Relaxed structures from a DFT study of Cl on O's site in amorphous In-Ga-Zn oxide (In:Ga:Zn = 2:1:2)

They can include metastable forms and reference structures, such as a clean host or a free molecule. Learned potentials proposed many of the starting structures, and made any amorphous part.

A periodic cell (ClGa14In28O90Zn28, charge +1), relaxed in r2SCAN:
161
Lattice="12.618 0 0 0 12.618 0 0 0 12.618" pbc="T T T"
O 8.61 6.644 0.047
O 4.205 10.363 0.022
Zn 5.753 4.258 0.149
In 1.615 9.246 0.11
Ga 6.876 7.17 0.356
O 4.256 3.145 0.654
O 7.594 3.673 0.777
In 9.492 4.802 0.832
O 11.34 5.855 0.767
In 10.64 7.893 0.768
O 9.388 9.697 0.788
O 2.989 7.858 0.881
O 5.617 5.961 1.099
O 12.311 9.248 1.146
Zn 5.18 1.573 1.167
O 12.406 12.496 1.229
O 1.325 5.169 1.421
O 6.489 8.646 1.363
O 7.103 11.541 1.377
Ga 8.198 0.449 1.501
In 10.849 11.108 1.482
O 1.683 2.123 1.603
Zn 2.752 3.741 1.745
Ga 7.806 9.849 1.741
In 4.276 9.331 1.835
O 2.192 10.43 1.926
In 2.104 0.006 2.054
O 6.873 1.512 2.204
Zn 12.394 1.676 2.191
Zn 2.426 6.596 2.343
O 9.674 0.021 2.429
O 4.272 0.411 2.415
O 11.257 3.172 2.357
Zn 12.276 4.869 2.368
Ga 7.487 3.277 2.683
O 8.831 4.848 2.816
O 10.201 7.668 2.788
Zn 5.887 11.93 2.97
O 3.431 4.964 3.116
In 0.722 9.425 3.101
Zn 5.346 5.652 3.158
O 4.03 7.729 3.325
O 8.459 9.784 3.458
O 5.256 10.168 3.469
O 11.474 10.438 3.473
O 1.153 7.45 3.603
O 0.699 0.573 3.661
Ga 9.673 6.193 3.701
O 6.17 3.936 3.779
Zn 10.349 3.335 4.04
O 8.543 2.494 4.12
O 11.315 5.409 4.05
Zn 8.948 0.563 4.207
Zn 4.409 1.312 4.172
O 6.362 6.865 4.301
Ga 5.441 8.522 4.416
In 10.191 9.006 4.4
O 7.249 12.096 4.553
Ga 2.872 4.397 4.773
In 12.122 11.931 4.822
O 3.21 12.5 4.771
O 1.257 10.299 4.948
Zn 2.92 7.522 4.993
Ga 7.782 10.402 5.041
O 1.072 4.538 5.098
O 3.218 2.647 5.158
In 0.063 6.514 5.219
Zn 1.88 1.107 5.302
O 9.212 7.035 5.313
O 10.332 0.221 5.438
O 5.671 1.596 5.635
In 7.091 3.199 5.603
O 6.781 9.072 5.695
In 3.254 10.741 5.743
O 3.601 5.726 5.84
Ga 7.421 6.782 5.796
O 4.143 8.827 5.812
O 11.543 8.336 5.888
O 10.634 3.422 5.97
O 9.34 10.088 6.1
Zn 6.245 12.468 6.238
O 0.323 1.366 6.374
O 7.996 4.983 6.396
O 1.555 7.449 6.399
In 0.028 3.502 6.559
In 0.609 9.342 6.8
O 4.941 11.237 6.949
O 12.015 11.189 6.87
In 9.972 5.287 6.984
Zn 9.522 11.898 6.987
In 4.336 2.456 7.09
O 12.079 5.57 7.113
Zn 5.063 5.667 7.07
Zn 5.508 9.279 7.211
O 6.367 7.059 7.27
O 7.973 2.196 7.351
Zn 9.916 2.272 7.388
O 5.798 3.918 7.415
Zn 2.466 6.018 7.479
Ga 12.04 0.284 7.551
O 2.244 10.304 7.623
O 7.621 11.979 7.569
O 2.968 1.036 7.717
In 10.253 8.842 7.685
O 2.897 3.922 8.058
O 10.407 0.607 8.237
O 10.13 6.869 8.415
Zn 4.248 12.311 8.4
O 12.567 2.896 8.566
Ga 7.473 0.943 8.68
O 5.565 1.149 8.704
O 9.801 3.89 8.654
In 7.607 4.022 8.673
Ga 12.178 6.55 8.733
O 12.265 8.512 8.661
O 4.236 6.312 8.87
In 1.854 2.3 8.971
O 1.405 6.288 9.044
O 6.068 9.208 9.051
Zn 7.611 10.602 9.116
O 9.393 9.895 9.186
In 6.155 7.095 9.394
Cl 0.817 12.576 9.361
In 2.289 10.342 9.62
O 7.739 5.827 9.725
In 3.683 4.584 9.957
O 8.228 12.486 10.034
O 7.443 2.423 10.05
O 4.032 11.382 10.084
In 11.372 3.371 10.269
O 11.66 5.612 10.304
Ga 2.244 7.181 10.375
In 9.61 6.243 10.533
O 3.193 8.705 10.501
In 5.32 2.093 10.576
O 3.182 2.499 10.569
Zn 12.096 8.868 10.6
O 5.53 4.174 10.811
Ga 9.757 0.26 10.984
O 11.225 1.344 11.02
In 5.235 9.614 10.992
O 0.769 10.353 11.13
Zn 9.302 9.837 11.227
O 7.275 10.286 11.229
O 10.433 8.155 11.275
O 0.618 3.484 11.417
O 9.715 4.084 11.504
O 2.828 5.757 11.454
O 5.725 7.514 11.479
O 0.782 7.58 11.531
Zn 8.289 2.753 11.743
O 10.626 11.397 11.731
Zn 7.038 12.101 11.786
In 12.603 12.383 11.788
Zn 3.783 12.133 11.915
O 5.456 0.612 12.019
In 0.479 5.474 12.087
Zn 1.976 2.282 12.233
O 2.062 0.234 12.331
O 8.558 0.897 12.378
Zn 4.17 6.668 12.522

A periodic cell (ClGa14In28O90Zn28, charge +1), relaxed in HSE06:
161
Lattice="12.618 0 0 0 12.618 0 0 0 12.618" pbc="T T T"
O 8.587 6.646 0.015
O 4.234 10.355 0.014
In 1.587 9.234 0.115
Zn 5.742 4.255 0.163
Ga 6.861 7.175 0.335
O 4.259 3.141 0.686
O 7.593 3.679 0.782
In 9.453 4.843 0.809
O 11.318 5.857 0.77
In 10.646 7.898 0.768
O 9.4 9.701 0.79
O 2.976 7.87 0.871
O 5.604 5.973 1.081
Zn 5.178 1.56 1.181
O 12.314 9.232 1.154
O 12.401 12.477 1.214
O 6.503 8.649 1.338
O 1.319 5.178 1.427
O 7.116 11.54 1.369
Ga 8.204 0.444 1.494
In 10.851 11.102 1.486
O 1.694 2.106 1.606
Ga 7.812 9.846 1.736
Zn 2.746 3.743 1.76
In 4.272 9.327 1.818
O 2.181 10.431 1.908
In 2.105 12.616 2.029
O 6.892 1.513 2.198
Zn 12.413 1.653 2.195
O 9.674 0.006 2.418
O 4.266 0.403 2.436
O 11.3 3.145 2.413
Zn 12.261 4.854 2.368
Zn 2.42 6.603 2.352
Ga 7.506 3.272 2.687
O 8.861 4.835 2.803
O 10.184 7.665 2.773
Zn 5.895 11.917 2.96
O 3.421 4.965 3.138
In 0.736 9.422 3.103
Zn 5.345 5.637 3.154
O 4.007 7.752 3.314
O 8.472 9.788 3.448
O 5.282 10.148 3.423
O 11.482 10.411 3.464
O 1.146 7.458 3.614
O 0.715 0.527 3.658
Ga 9.683 6.189 3.694
O 6.2 3.939 3.782
O 8.549 2.488 4.129
Zn 10.358 3.325 4.062
O 11.324 5.427 4.059
Zn 8.955 0.552 4.199
Zn 4.399 1.307 4.197
O 6.332 6.87 4.299
Ga 5.425 8.529 4.403
In 10.186 8.992 4.391
O 7.251 12.083 4.56
Ga 2.867 4.41 4.799
In 12.124 11.897 4.803
O 3.22 12.503 4.83
O 1.261 10.284 4.948
Zn 2.914 7.537 4.998
Ga 7.788 10.39 5.029
O 1.077 4.552 5.148
O 3.222 2.661 5.17
In 0.061 6.518 5.229
Zn 1.869 1.123 5.277
O 9.194 7.046 5.283
O 10.353 0.196 5.413
O 5.68 1.603 5.648
In 7.101 3.195 5.606
O 6.77 9.076 5.674
Ga 7.414 6.777 5.772
O 4.134 8.853 5.796
In 3.233 10.751 5.787
O 3.602 5.74 5.852
O 11.531 8.339 5.886
O 10.642 3.43 5.993
O 9.34 10.076 6.094
Zn 6.247 12.464 6.243
O 0.351 1.407 6.401
O 8.007 4.983 6.365
O 1.541 7.458 6.399
In 0.02 3.524 6.59
In 0.594 9.336 6.795
O 12.046 11.199 6.844
In 9.958 5.278 7
O 4.939 11.237 6.963
Zn 9.527 11.901 6.974
In 4.346 2.457 7.091
O 12.053 5.584 7.114
Zn 5.075 5.655 7.072
Zn 5.515 9.283 7.196
O 6.38 7.052 7.257
O 7.976 2.205 7.366
Zn 9.917 2.284 7.415
O 5.816 3.908 7.41
Ga 12.059 0.285 7.522
Zn 2.479 6.046 7.488
O 2.216 10.288 7.638
O 7.629 11.991 7.576
O 2.995 1.046 7.742
In 10.237 8.824 7.673
O 2.928 3.916 8.072
O 10.433 0.608 8.206
O 10.105 6.867 8.407
Zn 4.263 12.315 8.417
O 12.598 2.944 8.599
Ga 7.475 0.95 8.69
O 5.574 1.15 8.725
O 9.793 3.899 8.668
In 7.604 4.012 8.683
Ga 12.171 6.548 8.731
O 12.241 8.504 8.652
O 4.256 6.3 8.863
In 1.87 2.299 8.955
O 1.399 6.304 9.038
O 6.064 9.196 9.044
Zn 7.62 10.605 9.112
O 9.393 9.877 9.173
In 6.161 7.097 9.373
Cl 0.816 12.579 9.357
In 2.285 10.336 9.626
O 7.732 5.824 9.712
In 3.686 4.59 9.957
O 8.251 12.504 10.032
O 7.429 2.432 10.061
O 4.02 11.365 10.084
In 11.387 3.378 10.294
O 11.647 5.623 10.301
Ga 2.223 7.179 10.383
In 9.604 6.242 10.514
O 3.179 8.696 10.488
In 5.305 2.096 10.578
O 3.165 2.51 10.57
Zn 12.084 8.86 10.59
O 5.506 4.158 10.825
Ga 9.768 0.263 10.995
O 11.236 1.339 11.013
In 5.236 9.61 10.977
O 0.772 10.344 11.129
Zn 9.301 9.838 11.218
O 7.265 10.305 11.202
O 10.424 8.148 11.282
O 2.827 5.76 11.439
O 0.585 3.505 11.472
O 9.72 4.088 11.509
O 5.724 7.522 11.455
O 0.767 7.57 11.539
Zn 8.292 2.758 11.748
O 10.632 11.398 11.727
Zn 7.041 12.116 11.778
In 12.601 12.374 11.782
Zn 3.784 12.118 11.911
O 5.447 0.621 12.013
In 0.458 5.482 12.11
Zn 1.965 2.282 12.232
O 2.054 0.225 12.327
O 8.568 0.899 12.378
Zn 4.163 6.691 12.5

A periodic cell (ClGa14In28O90Zn28, charge -1), relaxed in r2SCAN:
161
Lattice="12.618 0 0 0 12.618 0 0 0 12.618" pbc="T T T"
In 1.757 9.357 0.033
Zn 5.776 4.289 0.053
O 8.6 6.674 0.072
Ga 6.868 7.199 0.37
O 4.311 3.169 0.622
O 7.597 3.687 0.756
In 9.519 4.81 0.826
O 11.345 5.885 0.831
In 10.69 7.914 0.792
O 9.368 9.703 0.768
O 3.002 7.878 0.897
Zn 5.234 1.587 1.103
O 5.633 5.956 1.093
O 12.344 9.317 1.11
O 12.354 12.567 1.178
O 6.458 8.67 1.421
In 10.893 11.093 1.419
O 7.099 11.532 1.416
Ga 8.249 0.406 1.508
O 1.353 5.178 1.48
O 1.754 2.159 1.563
Zn 2.805 3.769 1.731
In 4.269 9.365 1.849
Ga 7.821 9.849 1.759
Zn 12.425 1.823 2.02
O 2.204 10.51 1.957
In 2.148 0.1 2.186
O 6.939 1.506 2.165
O 11.22 3.265 2.303
O 4.355 0.484 2.398
Zn 12.309 4.949 2.45
Zn 2.458 6.605 2.374
O 9.695 12.578 2.489
Ga 7.525 3.276 2.655
O 8.815 4.901 2.803
O 10.265 7.725 2.81
Zn 5.908 11.995 2.978
O 3.471 4.979 3.132
Zn 5.382 5.557 3.145
In 0.744 9.408 3.061
O 3.986 7.814 3.34
O 1.067 7.389 3.539
O 8.48 9.781 3.462
O 11.544 10.463 3.471
O 0.608 0.833 3.582
O 5.103 10.259 3.589
Ga 9.686 6.238 3.688
O 6.188 3.863 3.758
Zn 10.388 3.401 4.047
Zn 4.315 1.45 4.137
O 8.591 2.501 4.094
O 11.302 5.436 4.1
Zn 8.87 0.57 4.246
O 6.37 6.797 4.283
Ga 5.413 8.395 4.453
In 10.229 9.044 4.462
In 11.905 12.247 4.493
O 3.034 12.568 4.495
O 7.232 12.066 4.554
Ga 2.883 4.476 4.828
O 1.767 9.741 4.872
Zn 2.713 7.805 4.98
O 1.079 4.65 5.108
Ga 7.794 10.377 5.053
O 3.283 2.736 5.182
In 3.589 10.727 5.169
In 0.057 6.608 5.279
O 9.228 7.11 5.273
O 10.243 0.2 5.507
O 5.695 1.563 5.584
In 7.135 3.172 5.598
O 6.762 9.039 5.646
Zn 1.853 0.787 5.726
Ga 7.468 6.775 5.773
O 3.624 5.821 5.854
O 11.653 8.454 5.875
O 4.191 8.761 5.874
O 10.661 3.427 5.979
O 9.295 10.072 6.115
O 0.55 11.774 6.121
O 8.06 4.974 6.248
Zn 6.275 12.477 6.261
O 1.521 7.548 6.518
In 0.049 3.622 6.605
O 0.459 1.602 6.782
In 0.661 9.605 6.819
O 4.864 11.238 6.794
In 4.392 2.453 7.047
In 9.958 5.286 7.023
Zn 5.108 5.631 7.031
O 12.043 5.641 7.117
Zn 9.586 11.773 7.147
Zn 5.508 9.277 7.192
O 6.446 7.002 7.271
O 8.01 2.141 7.358
Zn 9.988 2.226 7.376
O 5.896 3.899 7.386
O 3.028 0.933 7.532
Zn 2.595 6.282 7.502
Ga 12.101 12.561 7.462
O 7.597 11.919 7.601
O 11.503 10.73 7.735
In 10.397 8.906 7.845
O 3.007 3.824 7.983
O 10.542 0.606 8.186
Zn 4.225 12.236 8.347
O 10.037 6.873 8.403
Ga 7.473 0.913 8.69
O 5.549 1.087 8.682
In 1.79 2.23 8.709
O 0.09 3.364 8.722
O 9.775 3.863 8.655
In 7.619 3.977 8.727
O 4.274 6.291 8.83
Ga 12.278 6.443 8.795
O 12.317 8.305 8.802
O 5.972 9.178 9.024
O 1.519 6.124 9.111
Zn 7.53 10.553 9.142
In 2.201 10.13 9.214
O 9.118 9.557 9.322
In 6.175 7.078 9.386
Cl 0.888 12.614 9.374
O 7.712 5.776 9.808
In 3.555 4.572 9.889
O 3.908 11.278 9.98
O 8.289 12.463 10.009
O 7.386 2.373 10.083
In 11.397 3.375 10.336
O 11.641 5.623 10.364
In 5.213 2.091 10.527
O 3.067 2.463 10.456
In 9.611 6.329 10.489
Ga 2.203 7.148 10.456
O 3.126 8.689 10.501
O 5.445 4.161 10.73
Zn 12.15 8.859 10.655
In 5.118 9.606 10.947
Ga 9.799 0.238 10.974
O 11.248 1.323 11.016
O 0.8 10.352 11.081
O 7.124 10.328 11.227
O 10.475 8.153 11.332
Zn 9.269 9.8 11.255
O 9.707 4.05 11.519
O 2.855 5.721 11.495
O 5.721 7.534 11.487
O 0.799 7.557 11.632
O 0.501 3.48 11.655
O 10.628 11.358 11.712
Zn 7.018 12.145 11.741
Zn 8.292 2.724 11.752
Zn 3.69 12.104 11.777
In 0.034 12.328 11.753
O 5.392 0.59 11.956
Zn 1.954 2.264 12.174
In 0.464 5.479 12.176
O 2.057 0.242 12.352
O 8.567 0.849 12.375
Zn 4.172 6.669 12.537
O 4.065 10.336 12.615

A periodic cell (ClGa14In28O90Zn28, charge -1), relaxed in HSE06:
161
Lattice="12.618 0 0 0 12.618 0 0 0 12.618" pbc="T T T"
O 8.563 6.719 0.042
In 1.744 9.36 0.043
Zn 5.766 4.29 0.061
Ga 6.836 7.225 0.351
O 4.315 3.176 0.655
O 7.587 3.696 0.75
In 9.435 4.895 0.759
O 11.313 5.878 0.822
In 10.704 7.922 0.787
O 9.379 9.711 0.764
O 2.981 7.886 0.894
Zn 5.237 1.587 1.115
O 5.622 5.973 1.077
O 12.354 9.308 1.113
O 12.315 12.554 1.139
O 6.447 8.69 1.407
In 10.89 11.09 1.426
O 7.097 11.528 1.416
Ga 8.247 0.394 1.503
O 1.336 5.186 1.487
O 1.774 2.137 1.567
Ga 7.824 9.849 1.746
Zn 2.795 3.77 1.75
In 4.256 9.366 1.84
Zn 12.448 1.767 2.033
O 2.197 10.515 1.957
In 2.187 0.094 2.196
O 6.964 1.519 2.151
O 4.365 0.491 2.424
O 11.296 3.209 2.4
Zn 12.28 4.912 2.445
Zn 2.439 6.608 2.387
O 9.684 12.557 2.477
Ga 7.554 3.28 2.655
O 8.845 4.896 2.761
O 10.274 7.719 2.787
Zn 5.911 11.979 2.979
Zn 5.377 5.536 3.142
In 0.746 9.414 3.064
O 3.452 4.983 3.158
O 3.958 7.841 3.332
O 8.485 9.776 3.443
O 11.549 10.449 3.468
O 0.638 0.735 3.554
O 1.066 7.41 3.567
O 5.076 10.26 3.575
Ga 9.698 6.231 3.669
O 6.216 3.862 3.754
O 8.601 2.496 4.103
Zn 10.406 3.379 4.086
O 11.305 5.447 4.116
Zn 8.89 0.559 4.234
Zn 4.325 1.465 4.169
O 6.334 6.801 4.277
Ga 5.385 8.392 4.449
In 10.225 9.027 4.444
In 11.937 12.206 4.513
O 3.065 12.581 4.536
O 7.239 12.056 4.554
Ga 2.883 4.494 4.865
O 1.756 9.775 4.874
Zn 2.682 7.843 4.973
Ga 7.797 10.362 5.03
O 3.313 2.765 5.212
O 1.087 4.666 5.176
O 9.201 7.15 5.204
In 3.592 10.73 5.164
In 0.046 6.609 5.298
O 10.271 0.179 5.483
O 5.715 1.577 5.609
In 7.156 3.174 5.603
O 6.738 9.052 5.62
Ga 7.471 6.773 5.736
Zn 1.881 0.774 5.783
O 3.64 5.829 5.878
O 11.65 8.458 5.859
O 4.174 8.772 5.871
O 10.672 3.427 6.017
O 8.097 4.981 6.139
O 9.291 10.062 6.094
O 0.563 11.788 6.148
Zn 6.287 12.474 6.258
O 1.504 7.564 6.524
In 0.043 3.629 6.638
O 0.472 1.616 6.805
In 0.65 9.611 6.818
O 4.86 11.246 6.787
In 9.931 5.272 7.04
Zn 5.138 5.62 7.032
In 4.417 2.46 7.065
O 12.008 5.647 7.134
Zn 9.59 11.769 7.122
Zn 5.513 9.301 7.174
O 6.482 6.986 7.254
O 8.009 2.145 7.38
Zn 9.979 2.234 7.41
O 5.938 3.899 7.399
Zn 2.647 6.366 7.509
Ga 12.106 12.565 7.476
O 3.041 0.954 7.555
O 7.602 11.921 7.606
O 11.499 10.719 7.709
In 10.382 8.904 7.82
O 3.051 3.801 8.02
O 10.545 0.598 8.172
O 9.899 6.908 8.33
Zn 4.229 12.237 8.346
Ga 7.473 0.908 8.695
O 5.552 1.086 8.699
In 1.802 2.24 8.725
O 0.1 3.369 8.748
O 9.743 3.879 8.668
In 7.603 3.958 8.79
O 4.306 6.287 8.825
Ga 12.336 6.42 8.792
O 12.264 8.268 8.8
O 5.969 9.171 9.009
O 1.552 6.136 9.104
Zn 7.539 10.547 9.15
In 2.186 10.118 9.216
O 9.133 9.56 9.319
In 6.192 7.092 9.36
Cl 0.896 12.616 9.377
O 7.701 5.779 9.827
In 3.584 4.578 9.891
O 3.888 11.262 9.967
O 8.298 12.467 10.009
O 7.377 2.354 10.11
O 11.61 5.633 10.328
In 11.402 3.38 10.361
In 9.61 6.391 10.401
In 5.199 2.078 10.534
O 3.064 2.467 10.472
Ga 2.205 7.138 10.477
O 3.12 8.678 10.476
Zn 12.154 8.841 10.644
O 5.446 4.132 10.732
In 5.102 9.604 10.927
Ga 9.806 0.233 10.971
O 11.254 1.315 10.994
O 0.801 10.335 11.085
Zn 9.292 9.811 11.246
O 7.09 10.341 11.206
O 10.475 8.146 11.336
O 9.717 4.015 11.534
O 2.874 5.716 11.484
O 5.709 7.549 11.463
O 0.793 7.532 11.634
O 0.49 3.504 11.67
O 10.634 11.353 11.692
Zn 7.014 12.155 11.73
In 0.029 12.314 11.741
Zn 8.304 2.701 11.774
Zn 3.674 12.088 11.769
O 5.374 0.588 11.958
Zn 1.946 2.26 12.179
In 0.437 5.483 12.201
O 2.039 0.231 12.344
O 8.575 0.826 12.375
Zn 4.164 6.694 12.53
O 4.046 10.315 12.602
